Relaxed surfaces of CoPt3 (Pm-3m)

Miller indices refer to the conventional cell with roughly a = 3.9 Å. A slab's termination, or an adsorbate's site, needn't be the most stable one. Unless it was free, the lattice is the bulk crystal's, which may come from another functional.

A (221) slab (16 Co and 48 Pt atoms, net moment 49.7 μB), relaxed in r2SCAN:
64
Lattice="5.4741 0 0 0 16.4224 0 0 0 24.5421" pbc="T T F"
Co 2.737 15.339 7.328
Pt 0 15.372 7.28
Pt 1.405 4.918 7.845
Pt 4.069 4.918 7.845
Pt 1.35 13.157 7.823
Pt 4.124 13.157 7.823
Pt 0 2.688 8.405
Pt 2.737 10.933 8.426
Co 2.737 2.752 8.479
Co 0 10.942 8.506
Pt 1.384 0.495 8.962
Pt 4.09 0.495 8.962
Pt 1.383 8.737 9.035
Pt 4.091 8.737 9.035
Co 2.737 6.429 9.512
Pt 0 6.445 9.612
Co 0 14.598 9.701
Pt 2.737 14.6 9.767
Pt 1.358 4.12 10.376
Pt 4.116 4.12 10.376
Pt 1.373 12.312 10.415
Pt 4.101 12.312 10.415
Co 0 1.803 10.944
Co 2.737 10.032 10.935
Pt 2.737 1.808 10.982
Pt 0 10.039 11.052
Pt 1.366 7.74 11.581
Pt 4.108 7.74 11.581
Pt 1.373 15.976 11.646
Pt 4.101 15.976 11.646
Co 0 5.485 12.226
Pt 2.737 5.471 12.252
Pt 0 13.688 12.29
Co 2.737 13.675 12.316
Pt 1.364 3.184 12.896
Pt 4.11 3.184 12.896
Pt 1.371 11.42 12.961
Pt 4.103 11.42 12.961
Pt 2.737 9.121 13.49
Pt 0 0.929 13.56
Co 2.737 0.934 13.598
Co 0 9.127 13.608
Pt 1.364 6.848 14.127
Pt 4.11 6.848 14.127
Pt 1.379 15.04 14.166
Pt 4.095 15.04 14.166
Pt 0 4.559 14.775
Co 2.737 4.561 14.841
Pt 2.737 12.715 14.93
Co 0 12.731 15.03
Pt 1.354 10.422 15.507
Pt 4.12 10.422 15.507
Pt 1.353 2.242 15.58
Pt 4.121 2.242 15.58
Co 2.737 8.217 16.036
Pt 2.737 0.049 16.137
Pt 0 8.226 16.116
Co 0 16.407 16.064
Pt 1.387 6.003 16.719
Pt 4.087 6.003 16.719
Pt 1.332 14.242 16.698
Pt 4.142 14.242 16.698
Co 0 3.821 17.214
Pt 2.737 3.788 17.262
